Relaxed structures from a DFT study of interstitial H in amorphous In-Ga oxide (In:Ga = 1:1)

They can include metastable forms and reference structures, such as a clean host or a free molecule. Learned potentials proposed many of the starting structures, and made any amorphous part.

A periodic cell (Ga36HIn36O108, charge +1), relaxed in r2SCAN:
181
Lattice="13.1634 0 0 0 13.1634 0 0 0 13.1634" pbc="T T T"
In 8.675 6.759 0.127
O 11.769 10.655 0.343
O 11.761 3.136 0.376
In 0.706 10.134 0.437
Ga 8.569 12.167 0.486
Ga 2.106 0.437 0.618
O 7.484 5.128 0.696
O 2.609 9.22 0.678
O 6.736 12.588 0.769
O 10.308 5.512 0.875
O 10.329 8.133 0.906
O 10.178 0.063 1.031
O 1.467 12.011 1.118
O 3.863 0.756 1.205
O 1.111 1.874 1.226
O 6.132 2.683 1.185
O 9.309 2.794 1.37
Ga 5.484 5.432 1.507
In 2.738 7.335 1.656
Ga 5.925 8.574 1.685
In 4.882 12.015 1.682
Ga 4.412 2.434 1.763
O 3.927 4.246 1.771
Ga 10.806 3.823 1.914
O 4.8 7.143 1.903
O 7.595 7.717 1.913
O 9.112 11.09 1.887
Ga 11.094 6.755 2.152
In 11.251 11.53 2.258
Ga 9.75 1.098 2.497
In 9.068 9.194 2.514
O 1.75 5.73 2.569
O 0.288 10.167 2.598
O 5.633 10.182 2.551
In 7.606 3.362 2.679
O 7.997 1.257 2.905
O 11.806 5.102 2.871
O 12.762 12.745 2.95
Ga 1.242 11.811 3.028
In 0.132 1.598 3.067
O 11.168 2.26 3.101
O 6.5 5.19 3.079
O 3.214 11.527 3.096
Ga 2.668 4.186 3.178
O 12.611 7.474 3.245
O 9.75 7.347 3.414
O 3.947 2.312 3.536
Ga 7.974 6.317 3.461
O 2.461 8.36 3.535
Ga 0.231 5.703 3.571
O 1.012 3.451 3.735
O 9.109 4.753 3.699
O 5.551 12.644 3.84
Ga 0.661 8.89 3.878
O 10.681 10.091 3.864
O 10.165 12.992 3.946
O 7.703 9.534 4.147
Ga 3.266 9.966 4.075
O 1.732 0.272 4.227
Ga 6.308 10.826 4.263
In 3.764 0.359 4.507
O 6.642 2.779 4.602
In 7.271 0.632 4.688
O 3.592 4.654 4.702
O 1.615 10.402 4.898
Ga 4.919 3.384 4.995
In 10.999 8.27 4.977
In 10.786 1.48 5.15
O 12.805 1.516 5.234
O 7.54 7.032 5.174
O 4.774 9.933 5.16
In 9.621 11.39 5.259
O 7.573 11.816 5.333
Ga 9.929 4.958 5.399
O 0.774 5.569 5.381
O 12.992 8.541 5.657
In 0.339 3.453 5.805
Ga 8.035 8.729 5.753
O 11.112 3.565 5.934
O 11.031 6.389 5.905
Ga 1.067 0.406 6.009
O 8.892 1.554 5.991
O 4.338 1.862 6
O 4.789 6.892 6.224
In 2.959 5.815 6.275
O 9.662 9.39 6.329
H 5.452 1.419 6.385
O 5.712 4.372 6.522
O 8.429 4.905 6.495
Ga 6.748 5.954 6.478
Ga 4.982 8.648 6.501
O 6.468 1.056 6.649
O 13.145 12.232 6.556
In 0.534 10.241 6.693
In 7.49 3.07 6.797
O 2.929 12.795 6.776
O 1.461 2.024 6.936
O 10.283 12.653 6.914
In 12.901 6.587 6.987
O 6.748 9.054 7.002
O 1.766 6.97 7.596
Ga 9.416 0.916 7.778
In 3.327 1.53 7.785
O 3.108 4.357 7.826
O 13.077 4.376 7.765
O 4.178 9.258 8.037
O 5.597 11.562 8.042
In 11.167 3.539 8.108
Ga 6.347 0.045 8.175
O 9.219 2.735 8.25
O 12.049 10.24 8.204
In 3.412 11.24 8.16
In 11.936 12.41 8.234
O 6.583 6.316 8.312
Ga 6.674 10.146 8.505
O 1.569 10.268 8.471
O 11.409 1.415 8.632
In 5.016 4.915 8.631
O 12.289 7.469 8.773
O 8.021 0.335 8.877
O 6.747 3.419 8.868
In 10.159 9.765 8.93
O 5.097 1.131 8.96
O 9.426 7.812 9.024
In 1.389 3.661 9.112
O 8.291 10.592 9.158
O 10.427 5.006 9.379
Ga 2.14 6.718 9.368
O 2.48 1.973 9.598
Ga 10.831 6.779 9.627
O 0.275 13.055 9.613
O 4.003 6.709 9.695
Ga 4.449 8.48 9.724
In 0.141 9.346 9.798
In 7.649 7.191 9.891
O 6.281 8.879 9.878
O 10.536 11.898 9.853
In 8.599 3.785 9.957
O 3.28 12.239 10.019
Ga 5.746 2.427 10.133
Ga 12.41 1.309 10.272
O 4.542 3.811 10.392
O 1.823 5.221 10.379
In 8.508 12.295 10.514
O 1.26 7.804 10.576
O 13.131 2.925 10.671
Ga 1.56 12.321 10.711
O 11.376 9.459 10.901
O 3.689 9.599 10.875
O 6.357 11.685 10.861
O 7.811 5.423 11.006
Ga 3.146 1.838 11.282
Ga 4.686 12.319 11.26
O 9.986 3.268 11.41
O 0.578 10.909 11.411
O 6.99 2.838 11.526
O 10.83 6.825 11.517
O 4.885 1.072 11.572
In 11.574 11.566 11.667
O 11.668 0.53 11.757
In 3.445 5.036 11.783
O 8.081 8.044 11.813
In 7.063 9.848 11.766
O 1.977 0.515 11.939
In 11.167 4.811 12.118
Ga 0.868 6.823 12.141
O 8.503 0.523 12.185
O 8.806 10.995 12.193
Ga 6.769 4.538 12.274
O 2.663 3.178 12.426
O 13.151 5.245 12.509
Ga 11.32 8.451 12.489
Ga 3.881 9.721 12.65
In 10.236 1.717 12.763
In 0.59 3.215 12.793
O 5.213 5.344 12.773
In 6.652 1.252 12.945
O 2.507 6.524 12.899
O 4.122 11.57 12.864
O 13.078 8.169 13.028
O 5.62 9.15 13.109

A periodic cell (Ga36HIn36O108, charge +1), relaxed in HSE06:
181
Lattice="13.1634 0 0 0 13.1634 0 0 0 13.1634" pbc="T T T"
In 8.645 6.806 0.148
O 11.733 3.156 0.367
O 11.817 10.745 0.385
In 0.702 10.131 0.467
Ga 8.535 12.187 0.498
Ga 2.098 0.459 0.604
O 7.448 5.187 0.634
O 2.595 9.2 0.635
O 6.719 12.647 0.801
O 10.276 5.542 0.875
O 10.336 8.145 0.882
O 10.143 0.096 1.028
O 1.515 12.009 1.093
O 3.845 0.77 1.22
O 1.067 1.872 1.189
O 6.145 2.672 1.235
O 9.295 2.817 1.392
Ga 5.496 5.42 1.488
In 2.752 7.339 1.645
Ga 5.922 8.584 1.672
In 4.864 12.033 1.684
Ga 4.435 2.414 1.831
O 3.939 4.219 1.825
Ga 10.793 3.848 1.912
O 4.812 7.137 1.875
O 7.602 7.75 1.9
O 9.115 11.109 1.879
Ga 11.087 6.781 2.141
In 11.235 11.584 2.267
Ga 9.755 1.124 2.496
In 9.068 9.226 2.517
O 5.627 10.201 2.516
O 1.753 5.757 2.595
O 0.347 10.192 2.635
In 7.605 3.356 2.73
O 11.828 5.134 2.82
O 12.787 12.777 2.889
O 8.03 1.288 2.975
O 6.538 5.194 3.044
Ga 1.265 11.844 2.98
In 0.128 1.615 3.051
O 11.176 2.288 3.09
O 3.211 11.52 3.115
Ga 2.66 4.224 3.196
O 12.608 7.51 3.248
O 9.749 7.375 3.394
Ga 7.988 6.327 3.459
O 2.472 8.368 3.505
O 3.997 2.255 3.595
Ga 0.218 5.758 3.571
O 1.046 3.415 3.736
O 9.123 4.77 3.708
O 10.685 10.118 3.837
Ga 0.689 8.909 3.913
O 5.541 12.638 3.863
O 10.211 13.012 3.946
O 7.661 9.503 4.108
Ga 3.27 9.959 4.089
O 1.734 0.238 4.24
Ga 6.307 10.824 4.233
In 3.76 0.329 4.559
O 6.641 2.778 4.65
In 7.258 0.621 4.708
O 3.571 4.616 4.742
Ga 4.897 3.34 5.042
In 10.998 8.289 4.959
O 1.666 10.313 4.993
In 10.774 1.538 5.123
O 4.798 9.919 5.136
O 12.79 1.524 5.225
O 7.552 7.019 5.173
In 9.651 11.407 5.259
O 7.608 11.804 5.269
Ga 9.922 4.975 5.414
O 0.752 5.555 5.367
O 12.968 8.552 5.667
Ga 8.027 8.733 5.718
In 0.384 3.437 5.796
O 11.098 3.574 5.931
O 11.031 6.403 5.882
Ga 1.025 0.389 5.987
O 8.906 1.53 5.999
O 4.35 1.82 6.056
O 4.791 6.904 6.198
O 9.654 9.389 6.248
In 2.976 5.832 6.283
H 5.478 1.388 6.428
O 5.705 4.37 6.537
O 8.416 4.891 6.491
Ga 6.745 5.944 6.471
Ga 4.999 8.654 6.489
O 13.143 12.209 6.584
O 6.487 1.034 6.675
In 0.534 10.22 6.732
In 7.492 3.06 6.801
O 2.949 12.74 6.789
O 1.488 1.981 6.899
In 12.895 6.583 6.964
O 6.763 9.062 6.99
O 10.265 12.602 6.956
O 1.751 6.968 7.576
O 13.088 4.324 7.745
Ga 9.412 0.892 7.776
In 3.312 1.435 7.803
O 3.098 4.417 7.841
O 4.179 9.249 8.019
In 11.173 3.508 8.086
O 5.617 11.548 8.054
Ga 6.356 0.032 8.209
O 9.224 2.709 8.249
In 3.423 11.208 8.174
O 6.574 6.323 8.296
O 12.045 10.228 8.257
In 11.922 12.389 8.253
Ga 6.707 10.141 8.498
O 1.57 10.259 8.496
O 11.411 1.397 8.631
In 5.017 4.92 8.625
O 12.301 7.43 8.759
O 8.035 0.306 8.891
O 6.755 3.406 8.86
O 5.104 1.118 8.979
O 9.445 7.826 9.04
In 1.403 3.67 9.106
In 10.182 9.774 9.065
O 8.306 10.578 9.198
O 10.405 4.988 9.308
Ga 2.135 6.715 9.348
O 2.493 1.988 9.582
Ga 10.836 6.743 9.583
O 0.256 13.035 9.631
O 3.992 6.722 9.669
Ga 4.458 8.479 9.707
In 0.158 9.35 9.825
In 8.606 3.789 9.93
In 7.658 7.196 9.861
O 6.288 8.871 9.857
O 10.543 11.888 9.917
O 3.283 12.232 10.014
Ga 5.741 2.439 10.125
Ga 12.406 1.305 10.267
O 4.547 3.829 10.376
O 1.82 5.226 10.367
In 8.504 12.295 10.543
O 1.25 7.788 10.568
O 13.146 2.909 10.655
Ga 1.565 12.311 10.706
O 7.763 5.416 10.927
O 11.395 9.466 10.94
O 3.707 9.592 10.865
O 6.35 11.685 10.863
Ga 3.136 1.835 11.273
Ga 4.687 12.329 11.262
O 9.958 3.303 11.419
O 0.585 10.908 11.418
O 6.962 2.85 11.53
O 10.839 6.8 11.475
O 4.871 1.078 11.579
In 7.047 9.838 11.748
In 11.623 11.598 11.701
O 11.65 0.56 11.759
In 3.418 5.021 11.773
O 8.074 8.038 11.791
O 1.985 0.504 11.926
Ga 0.864 6.816 12.138
O 8.481 0.541 12.19
Ga 6.746 4.572 12.222
In 11.139 4.824 12.152
O 8.742 11.003 12.218
O 2.624 3.177 12.393
O 13.131 5.241 12.482
Ga 11.322 8.386 12.459
Ga 3.882 9.727 12.638
In 10.209 1.738 12.756
In 0.56 3.217 12.766
O 5.17 5.291 12.773
In 6.636 1.286 12.948
O 2.485 6.492 12.913
O 4.143 11.566 12.864
O 13.071 8.167 13.021
O 5.617 9.142 13.092

A periodic cell (Ga36HIn36O108, charge -1), relaxed in r2SCAN:
181
Lattice="13.1634 0 0 0 13.1634 0 0 0 13.1634" pbc="T T T"
In 8.697 6.759 0.132
O 11.809 10.684 0.346
O 11.782 3.154 0.418
Ga 8.568 12.185 0.443
In 0.739 10.133 0.456
Ga 2.161 0.466 0.553
O 7.489 5.153 0.714
O 2.631 9.2 0.713
O 6.709 12.576 0.726
O 10.32 5.514 0.875
O 10.36 8.127 0.891
O 10.202 0.07 1.035
O 1.507 12.041 1.067
O 3.898 0.757 1.198
O 1.17 1.881 1.235
O 6.139 2.686 1.22
O 9.303 2.801 1.387
Ga 5.523 5.43 1.513
In 2.766 7.325 1.688
Ga 5.943 8.569 1.703
In 4.872 12.016 1.686
Ga 4.414 2.437 1.771
O 3.957 4.264 1.768
O 9.098 11.064 1.81
O 4.829 7.133 1.944
O 7.613 7.717 1.91
Ga 10.806 3.811 1.952
Ga 11.123 6.752 2.149
In 11.236 11.573 2.224
Ga 9.716 1.095 2.498
In 9.085 9.19 2.492
O 5.67 10.195 2.532
O 1.79 5.712 2.572
O 0.367 10.175 2.617
In 7.618 3.336 2.715
O 7.957 1.22 2.911
O 11.821 5.105 2.872
O 12.79 12.752 2.889
In 0.14 1.605 3.039
Ga 1.28 11.849 2.965
O 11.169 2.237 3.09
O 6.53 5.18 3.096
O 3.211 11.473 3.082
Ga 2.696 4.148 3.199
O 12.638 7.47 3.248
O 9.757 7.33 3.395
O 3.87 2.343 3.528
Ga 8.001 6.304 3.481
Ga 0.264 5.68 3.564
O 2.47 8.337 3.575
O 0.979 3.495 3.705
O 9.132 4.736 3.706
O 10.705 10.054 3.788
O 5.523 12.655 3.843
O 10.199 12.91 3.824
Ga 0.676 8.898 3.917
O 7.717 9.543 4.132
Ga 3.247 9.957 4.115
O 1.75 0.249 4.183
Ga 6.316 10.843 4.235
In 3.765 0.351 4.609
O 6.633 2.783 4.632
In 7.189 0.687 4.75
O 3.596 4.629 4.741
Ga 4.897 3.32 5.039
In 10.992 8.245 4.964
O 1.63 10.353 4.991
In 10.847 1.321 5.14
O 4.791 9.937 5.149
O 12.836 1.499 5.165
O 7.526 7.045 5.178
In 9.614 11.351 5.157
O 7.587 11.845 5.251
Ga 9.938 4.913 5.417
O 0.786 5.582 5.385
O 8.948 1.756 5.706
O 12.96 8.553 5.679
In 0.257 3.479 5.774
Ga 8.018 8.746 5.754
O 11.164 3.559 5.927
O 11.029 6.37 5.9
Ga 1.085 0.398 5.986
O 4.513 1.767 5.982
O 4.801 6.918 6.225
In 2.999 5.781 6.321
O 9.665 9.392 6.253
O 5.687 4.381 6.546
O 8.414 4.92 6.486
Ga 6.711 5.972 6.487
Ga 4.993 8.678 6.516
O 13.111 12.298 6.619
O 10.331 12.794 6.642
In 0.435 10.296 6.72
O 2.868 12.842 6.714
O 1.453 2.084 6.787
In 7.451 3.103 6.806
O 7.11 0.902 6.994
In 12.906 6.58 6.989
O 6.751 9.117 7.014
Ga 9 0.832 7.448
O 1.792 6.904 7.628
In 3.291 1.858 7.652
O 3.147 4.255 7.845
O 13.053 4.415 7.785
O 4.19 9.297 8.048
O 5.531 11.634 8.021
In 11.138 3.467 8.086
In 3.36 11.3 8.105
O 9.198 2.623 8.203
O 11.993 10.331 8.24
In 11.799 12.562 8.243
Ga 6.123 0.165 8.335
O 6.568 6.309 8.325
O 1.565 10.232 8.442
Ga 6.637 10.241 8.53
O 11.779 1.554 8.662
In 5.046 4.828 8.719
H 9.161 0.068 8.783
O 12.285 7.492 8.752
O 4.83 1.324 8.853
O 6.754 3.471 8.906
O 8.286 10.785 9.023
O 9.44 7.882 9.064
In 10.141 9.855 9.096
In 1.284 3.708 9.178
O 10.374 5.012 9.28
Ga 2.175 6.741 9.407
O 2.29 1.96 9.541
Ga 10.831 6.77 9.588
O 4.045 6.687 9.667
Ga 4.501 8.472 9.705
O 0.221 12.921 9.723
O 7.105 0.742 9.8
O 6.33 8.876 9.846
In 0.147 9.377 9.791
In 8.627 3.736 9.943
In 7.669 7.177 9.879
O 10.538 11.909 9.943
O 3.302 12.153 10.033
Ga 5.912 2.246 10.138
Ga 12.583 1.337 10.333
O 1.877 5.234 10.412
O 4.527 3.623 10.457
In 8.422 12.436 10.482
O 1.223 7.792 10.577
Ga 1.608 12.3 10.745
O 13.136 3.006 10.813
O 6.268 11.496 10.83
O 3.644 9.447 10.91
O 11.412 9.471 10.931
O 7.864 5.421 11.001
Ga 3.214 1.933 11.13
Ga 4.693 12.292 11.289
O 10.028 3.285 11.407
O 10.889 6.803 11.484
O 0.65 10.865 11.46
O 4.883 1.027 11.564
O 7.032 2.881 11.597
In 11.676 11.629 11.677
O 11.756 0.585 11.806
In 3.483 4.994 11.824
O 8.116 8.038 11.81
In 7.073 9.825 11.798
O 2.044 0.556 11.885
In 11.221 4.803 12.143
O 8.763 11.045 12.114
Ga 0.91 6.835 12.17
O 8.539 0.549 12.277
Ga 6.806 4.564 12.275
O 2.695 3.151 12.436
Ga 11.359 8.428 12.48
O 0.027 5.274 12.589
Ga 3.894 9.674 12.659
In 10.276 1.73 12.775
O 5.253 5.393 12.759
In 6.649 1.27 12.947
In 0.639 3.246 12.863
O 2.556 6.528 12.908
O 4.106 11.524 12.878
O 13.103 8.166 13.059
O 5.628 9.095 13.12

A periodic cell (Ga36HIn36O108, charge -1), relaxed in HSE06:
181
Lattice="13.1634 0 0 0 13.1634 0 0 0 13.1634" pbc="T T T"
In 8.675 6.801 0.162
O 11.76 3.168 0.409
O 11.845 10.753 0.36
Ga 2.154 0.48 0.548
In 0.735 10.134 0.468
Ga 8.545 12.199 0.452
O 7.463 5.201 0.664
O 2.615 9.178 0.682
O 6.7 12.618 0.754
O 10.298 5.54 0.877
O 10.366 8.138 0.875
O 10.175 0.097 1.038
O 1.532 12.039 1.054
O 3.883 0.77 1.213
O 1.127 1.873 1.209
O 6.152 2.676 1.252
O 9.3 2.824 1.411
Ga 5.533 5.428 1.498
In 2.776 7.322 1.683
Ga 5.942 8.582 1.7
In 4.861 12.029 1.685
Ga 4.433 2.431 1.81
O 3.97 4.253 1.8
O 9.115 11.071 1.795
O 4.838 7.134 1.922
O 7.62 7.749 1.908
Ga 10.809 3.818 1.955
Ga 11.118 6.768 2.144
In 11.231 11.607 2.217
Ga 9.725 1.115 2.506
In 9.084 9.215 2.503
O 5.669 10.215 2.514
O 1.8 5.726 2.599
O 0.395 10.186 2.63
In 7.623 3.333 2.748
O 11.838 5.123 2.834
Ga 1.293 11.861 2.94
O 12.807 12.765 2.86
O 7.98 1.241 2.951
In 0.143 1.607 3.04
O 11.181 2.248 3.091
O 6.566 5.185 3.067
O 3.212 11.466 3.081
Ga 2.7 4.163 3.217
O 12.636 7.483 3.247
O 9.758 7.35 3.385
Ga 8.017 6.307 3.495
O 2.472 8.348 3.549
O 3.889 2.332 3.557
Ga 0.26 5.707 3.564
O 1 3.471 3.705
O 9.143 4.749 3.726
O 10.703 10.071 3.775
O 10.223 12.924 3.824
Ga 0.688 8.908 3.928
O 5.513 12.661 3.868
O 7.684 9.527 4.112
Ga 3.246 9.957 4.116
O 1.758 0.227 4.196
Ga 6.309 10.849 4.221
In 3.763 0.357 4.631
O 6.633 2.778 4.654
In 7.193 0.684 4.76
O 3.593 4.617 4.767
In 10.992 8.256 4.957
O 1.652 10.308 5.033
In 10.85 1.326 5.142
Ga 4.895 3.306 5.062
O 4.799 9.926 5.132
O 12.834 1.492 5.165
O 7.54 7.037 5.19
In 9.634 11.365 5.152
O 7.611 11.843 5.206
Ga 9.944 4.917 5.435
O 0.757 5.559 5.377
O 8.96 1.747 5.72
O 12.944 8.567 5.675
Ga 8.007 8.755 5.735
In 0.27 3.464 5.768
O 11.172 3.562 5.935
O 11.03 6.381 5.888
Ga 1.085 0.383 5.989
O 4.507 1.759 6.003
O 4.806 6.927 6.226
O 9.655 9.397 6.202
In 3.033 5.771 6.347
O 8.415 4.906 6.491
Ga 6.72 5.966 6.495
Ga 4.999 8.687 6.512
O 5.698 4.381 6.552
O 13.124 12.285 6.647
O 10.345 12.792 6.638
In 0.433 10.284 6.735
O 2.873 12.83 6.727
O 1.468 2.07 6.767
In 7.457 3.096 6.811
O 7.115 0.898 6.992
In 12.904 6.561 6.976
O 6.754 9.129 7.007
Ga 9.005 0.827 7.454
O 1.785 6.869 7.615
In 3.289 1.85 7.662
O 13.063 4.381 7.785
O 3.17 4.251 7.854
O 4.188 9.308 8.036
O 5.54 11.633 8.029
In 11.144 3.447 8.079
In 3.361 11.296 8.109
O 9.204 2.611 8.211
Ga 6.126 0.166 8.334
O 6.572 6.302 8.327
O 11.986 10.325 8.268
In 11.792 12.547 8.251
O 1.562 10.223 8.446
Ga 6.65 10.244 8.531
O 11.762 1.534 8.664
In 5.06 4.819 8.729
O 12.288 7.465 8.73
H 9.15 0.009 8.761
O 4.833 1.317 8.856
O 6.76 3.456 8.901
O 9.452 7.89 9.082
O 8.294 10.764 9.059
In 1.287 3.707 9.186
O 10.368 4.999 9.241
In 10.152 9.859 9.162
Ga 2.174 6.736 9.396
O 2.297 1.97 9.536
O 4.038 6.7 9.626
Ga 10.834 6.749 9.559
Ga 4.501 8.476 9.689
O 0.2 12.914 9.746
O 7.108 0.731 9.799
O 6.329 8.871 9.83
In 0.157 9.381 9.802
In 8.633 3.744 9.926
In 7.674 7.185 9.864
O 10.537 11.91 9.974
O 3.297 12.136 10.034
Ga 5.917 2.24 10.137
Ga 12.56 1.332 10.332
O 1.892 5.23 10.4
O 4.534 3.625 10.458
In 8.408 12.429 10.5
O 1.205 7.774 10.564
Ga 1.608 12.3 10.744
O 13.143 2.986 10.8
O 6.253 11.485 10.83
O 7.823 5.414 10.938
O 3.651 9.424 10.913
O 11.425 9.474 10.949
Ga 3.217 1.93 11.126
Ga 4.689 12.291 11.289
O 10.005 3.312 11.418
O 10.896 6.787 11.455
O 0.652 10.865 11.458
O 4.882 1.023 11.565
O 7.014 2.886 11.603
In 11.707 11.65 11.683
O 11.729 0.602 11.808
In 3.46 4.974 11.829
O 8.1 8.029 11.803
In 7.057 9.815 11.786
O 2.061 0.546 11.879
O 8.71 11.053 12.129
Ga 6.791 4.587 12.237
In 11.192 4.817 12.173
Ga 0.903 6.831 12.167
O 8.524 0.559 12.281
O 2.664 3.145 12.417
Ga 11.359 8.384 12.455
O 0.011 5.265 12.553
Ga 3.894 9.675 12.656
In 10.252 1.744 12.773
In 0.612 3.242 12.843
O 5.222 5.359 12.755
O 2.531 6.498 12.922
O 4.123 11.519 12.881
In 6.643 1.29 12.952
O 13.097 8.167 13.047
O 5.627 9.099 13.117

A periodic cell (Ga36HIn36O108, charge +1), relaxed in r2SCAN:
181
Lattice="13.1634 0 0 0 13.1634 0 0 0 13.1634" pbc="T T T"
In 8.65 6.756 0.132
O 11.745 3.149 0.377
In 0.701 10.147 0.444
O 11.788 10.706 0.376
Ga 8.555 12.199 0.479
Ga 2.126 0.462 0.638
O 2.615 9.241 0.647
O 7.443 5.136 0.667
O 6.732 12.62 0.775
O 10.28 5.517 0.873
O 10.341 8.141 0.888
O 10.151 0.091 1.032
O 1.533 12.006 1.106
O 1.107 1.896 1.204
O 6.143 2.631 1.325
O 3.845 0.725 1.351
O 9.284 2.795 1.393
Ga 5.484 5.349 1.532
In 2.738 7.351 1.599
Ga 5.909 8.524 1.643
In 4.899 11.975 1.67
Ga 10.784 3.838 1.915
O 4.792 7.08 1.858
O 7.6 7.723 1.891
O 9.082 11.112 1.882
O 3.97 4.075 1.965
Ga 4.5 2.288 2.08
Ga 11.089 6.773 2.122
In 11.227 11.577 2.266
Ga 9.734 1.114 2.509
O 1.706 5.76 2.526
In 9.068 9.21 2.485
O 5.599 10.113 2.531
O 0.347 10.193 2.639
In 7.624 3.362 2.762
O 11.818 5.125 2.839
O 12.788 12.78 2.876
O 8.019 1.275 3.03
In 0.108 1.631 3.029
Ga 1.263 11.844 2.986
O 11.16 2.287 3.102
O 6.544 5.215 3.086
O 3.225 11.488 3.141
Ga 2.621 4.293 3.205
O 12.601 7.524 3.228
O 9.754 7.359 3.385
Ga 8.009 6.333 3.47
O 2.476 8.316 3.503
Ga 0.199 5.787 3.564
O 9.144 4.757 3.713
O 1.069 3.407 3.766
O 10.674 10.103 3.834
O 5.613 12.543 3.79
O 4.212 2.016 3.889
Ga 0.697 8.909 3.912
O 10.229 12.987 3.921
O 7.7 9.481 4.127
Ga 3.315 9.891 4.077
O 1.748 0.22 4.235
Ga 6.35 10.79 4.236
In 3.788 0.04 4.588
O 6.683 2.875 4.685
O 3.592 4.672 4.706
In 7.184 0.629 4.76
In 10.997 8.286 4.948
O 1.719 10.272 5.001
Ga 4.944 3.415 5.1
In 10.761 1.488 5.152
O 12.793 1.528 5.193
O 7.681 7.015 5.231
O 4.816 9.97 5.166
In 9.651 11.416 5.254
O 7.607 11.785 5.338
Ga 9.976 4.932 5.399
O 0.771 5.597 5.35
O 12.969 8.55 5.651
In 0.397 3.435 5.821
Ga 8.065 8.76 5.766
Ga 0.988 0.436 5.942
O 11.151 3.544 5.927
O 11.044 6.393 5.872
O 8.875 1.514 6.022
In 2.892 6.017 6.15
O 4.688 6.992 6.126
O 9.697 9.418 6.322
O 5.803 4.541 6.53
Ga 5.013 8.678 6.502
O 6.252 1.077 6.567
O 4.043 2.669 6.578
O 8.556 4.8 6.582
Ga 7.03 5.921 6.565
O 0.081 12.191 6.584
In 0.592 10.178 6.744
O 3.195 12.724 6.678
In 7.422 2.989 6.814
H 3.526 3.45 6.93
O 10.373 12.676 6.874
O 1.449 1.92 7.002
In 12.877 6.6 6.983
O 6.781 9.063 7.016
O 1.703 7.148 7.546
O 13.085 4.366 7.74
Ga 9.451 0.892 7.78
O 2.996 4.671 7.81
In 3.37 1.257 7.9
Ga 6.354 0.059 8.043
In 11.163 3.522 8.099
O 4.201 9.222 8.057
O 5.631 11.54 8.067
O 12.091 10.233 8.229
In 3.485 11.176 8.2
In 11.991 12.405 8.232
O 9.236 2.69 8.292
O 6.63 6.4 8.313
In 5.016 5.01 8.539
Ga 6.706 10.138 8.532
O 1.6 10.337 8.528
O 11.447 1.404 8.618
O 8.034 0.26 8.79
O 6.757 3.434 8.844
O 12.288 7.461 8.783
O 9.442 7.816 9.004
In 10.191 9.772 8.954
O 5.167 1.026 9.079
In 1.391 3.651 9.096
O 8.308 10.539 9.246
Ga 2.13 6.712 9.276
O 10.433 4.993 9.375
O 2.546 2.024 9.605
Ga 10.831 6.766 9.611
O 0.304 13.071 9.625
O 3.989 6.714 9.714
Ga 4.449 8.479 9.755
In 0.169 9.365 9.834
O 10.547 11.911 9.835
In 8.592 3.802 9.941
In 7.677 7.238 9.916
O 6.275 8.886 9.912
O 3.287 12.307 9.987
Ga 5.73 2.467 10.096
Ga 12.41 1.307 10.273
O 4.563 3.896 10.292
O 1.763 5.253 10.334
O 1.296 7.812 10.538
In 8.496 12.329 10.5
O 13.13 2.926 10.658
Ga 1.572 12.317 10.723
O 3.675 9.653 10.844
O 11.379 9.474 10.913
O 6.373 11.706 10.891
O 7.784 5.445 10.992
Ga 4.711 12.386 11.237
Ga 3.127 1.853 11.32
O 9.943 3.296 11.431
O 0.578 10.921 11.428
O 6.946 2.857 11.52
O 10.811 6.822 11.501
O 4.847 1.11 11.646
In 3.435 5.075 11.681
In 11.535 11.574 11.685
O 11.641 0.541 11.752
O 8.117 8.08 11.831
In 7.088 9.88 11.773
O 1.979 0.517 11.957
In 11.149 4.818 12.115
Ga 0.87 6.825 12.086
O 8.473 0.559 12.177
Ga 6.729 4.562 12.241
O 8.842 11.039 12.188
O 2.624 3.244 12.37
O 13.128 5.269 12.499
Ga 11.318 8.422 12.464
Ga 3.885 9.762 12.62
In 10.212 1.734 12.762
In 0.576 3.244 12.781
O 5.133 5.209 12.825
O 4.141 11.602 12.839
O 2.501 6.521 12.862
In 6.625 1.303 12.97
O 13.085 8.181 12.989
O 5.611 9.137 13.072
